Relaxed structures: Fm-3m Rb2O(111) on Fm-3m NaH(100)

3 cells of Rb2O(111) on 5 of NaH(100), with [10-1] along [001]; the film is strained by +0.4% and −3.4% in the plane and +2.5% along its normal. The learned potential PET-MAD placed the film on the substrate, for up to three pairs of terminations. DFT then relaxed up to 6 Å on each side of the interface, with the rest of the substrate held and the rest of the film rigid, and the same atoms of each slab alone.

The interface (40 H, 40 Na, 15 O and 30 Rb atoms), relaxed in r2SCAN+rVV10:
125
Lattice="3.3651 3.3651 0 -10.0954 6.7302 0 0 0 51.2" pbc="T T F"
H -0.002 0.004 6.686
Na -1.68 1.683 6.707
H -3.367 3.369 6.686
H -0.002 3.369 6.686
Na -5.045 5.048 6.707
Na -1.68 5.048 6.707
H -6.732 6.734 6.686
H -3.367 6.734 6.686
Na -8.41 8.413 6.707
Na -5.045 8.413 6.707
H -1.68 1.69 9.082
H 1.685 1.689 9.082
Na -3.355 3.372 9.076
Na 0.01 3.372 9.076
H -5.045 5.055 9.082
H -1.68 5.055 9.082
Na -10.085 6.737 9.076
Na -6.72 6.737 9.076
Na -3.355 6.737 9.076
H -5.045 8.42 9.082
H 0 0 11.45
Na -1.683 1.683 11.45
Na 1.683 1.683 11.45
H -3.365 3.365 11.45
H 0 3.365 11.45
Na -5.048 5.048 11.45
Na -1.683 5.048 11.45
H -6.73 6.73 11.45
H -3.365 6.73 11.45
Na -5.048 8.413 11.45
Na 0 0 13.829
H -1.683 1.683 13.829
H 1.683 1.683 13.829
Na -3.365 3.365 13.829
Na 0 3.365 13.829
H -5.048 5.048 13.829
H -1.683 5.048 13.829
Na -6.73 6.73 13.829
Na -3.365 6.73 13.829
H -5.048 8.413 13.829
H 0 0 16.209
Na -1.683 1.683 16.209
Na 1.683 1.683 16.209
H -3.365 3.365 16.209
H 0 3.365 16.209
Na -5.048 5.048 16.209
Na -1.683 5.048 16.209
H -6.73 6.73 16.209
H -3.365 6.73 16.209
Na -5.048 8.413 16.209
Na 0 0 18.588
H -1.683 1.683 18.588
H 1.683 1.683 18.588
Na -3.365 3.365 18.588
Na 0 3.365 18.588
H -5.048 5.048 18.588
H -1.683 5.048 18.588
Na -6.73 6.73 18.588
Na -3.365 6.73 18.588
H -5.048 8.413 18.588
Na -1.7 1.663 20.985
Na 1.679 1.705 20.965
H -3.384 3.349 20.969
H -0.021 3.35 20.983
Na -1.697 5.025 20.967
Na -5.042 5.059 20.969
H -10.083 6.736 20.964
H -3.353 6.735 20.967
H -6.713 6.763 20.957
Na -5.014 8.432 20.952
Na -3.432 3.311 23.315
Na -10.038 6.735 23.31
Na -6.668 6.83 23.307
H -4.97 8.469 23.33
H -1.729 1.624 23.374
H 1.699 1.708 23.376
Na -0.074 3.311 23.43
H -1.734 5.008 23.368
H -5.039 5.089 23.357
Na -3.341 6.752 23.362
Rb 1.903 3.384 26.378
Rb -2.561 4.538 26.388
Rb -7.133 5.562 26.383
O -0.692 2.708 27.433
O -5.286 3.723 27.459
O -6.36 8.253 27.459
Rb 0.034 5.298 28.406
Rb -4.527 6.346 28.415
Rb -8.962 7.517 28.407
Rb -0.77 2.702 30.374
Rb -5.291 3.791 30.379
Rb -6.389 8.301 30.377
O -0.046 5.313 31.364
O -4.533 6.435 31.364
O -9.019 7.556 31.364
Rb 1.827 3.442 32.357
Rb -2.66 4.564 32.357
Rb -7.147 5.685 32.357
Rb -0.048 5.317 34.337
Rb -4.535 6.439 34.337
Rb -9.022 7.561 34.337
O 1.824 3.444 35.335
O -2.663 4.565 35.335
O -7.15 5.687 35.335
Rb -0.791 2.694 36.328
Rb -5.278 3.816 36.328
Rb -6.399 8.303 36.328
Rb 1.821 3.448 38.307
Rb -2.666 4.569 38.307
Rb -7.152 5.691 38.307
O -0.794 2.696 39.305
O -5.28 3.817 39.305
O -6.402 8.304 39.305
Rb -0.058 5.326 40.319
Rb -4.545 6.448 40.319
Rb -9.032 7.57 40.319
Rb -0.843 2.747 42.319
Rb -5.33 3.869 42.319
Rb -6.451 8.355 42.319
O -0.09 5.353 43.29
O -4.577 6.475 43.29
O -9.063 7.596 43.29
Rb 1.754 3.511 44.491
Rb -2.733 4.633 44.491
Rb -7.219 5.755 44.491

The strained slab of Fm-3m Rb2O(111) alone (15 O and 30 Rb atoms), relaxed in r2SCAN+rVV10:
45
Lattice="3.3651 3.3651 0 -10.0954 6.7302 0 0 0 32" pbc="T T F"
Rb 1.891 3.383 6.941
Rb -2.596 4.505 6.941
Rb -7.083 5.627 6.941
O -0.755 2.663 8.064
O -5.242 3.785 8.064
O -6.363 8.272 8.064
Rb -0.002 5.277 9.046
Rb -4.489 6.398 9.046
Rb -8.975 7.52 9.046
Rb -0.788 2.7 11.028
Rb -5.275 3.821 11.028
Rb -6.397 8.308 11.028
O -0.05 5.328 12.028
O -4.537 6.449 12.028
O -9.024 7.571 12.028
Rb 1.822 3.457 13.021
Rb -2.664 4.578 13.021
Rb -7.151 5.7 13.021
Rb -0.052 5.332 15.001
Rb -4.539 6.454 15.001
Rb -9.026 7.575 15.001
O 1.819 3.458 15.998
O -2.667 4.58 15.998
O -7.154 5.702 15.998
Rb -0.795 2.709 16.991
Rb -5.282 3.831 16.991
Rb -6.404 8.317 16.991
Rb 1.817 3.462 18.971
Rb -2.67 4.584 18.971
Rb -7.156 5.706 18.971
O -0.798 2.71 19.968
O -5.285 3.832 19.968
O -6.406 8.319 19.968
Rb -0.063 5.341 20.982
Rb -4.549 6.463 20.982
Rb -9.036 7.584 20.982
Rb -0.847 2.761 22.983
Rb -5.334 3.883 22.983
Rb -6.456 8.37 22.983
O -0.094 5.367 23.954
O -4.581 6.489 23.954
O -9.068 7.611 23.954
Rb 1.75 3.526 25.155
Rb -2.737 4.648 25.155
Rb -7.224 5.769 25.155
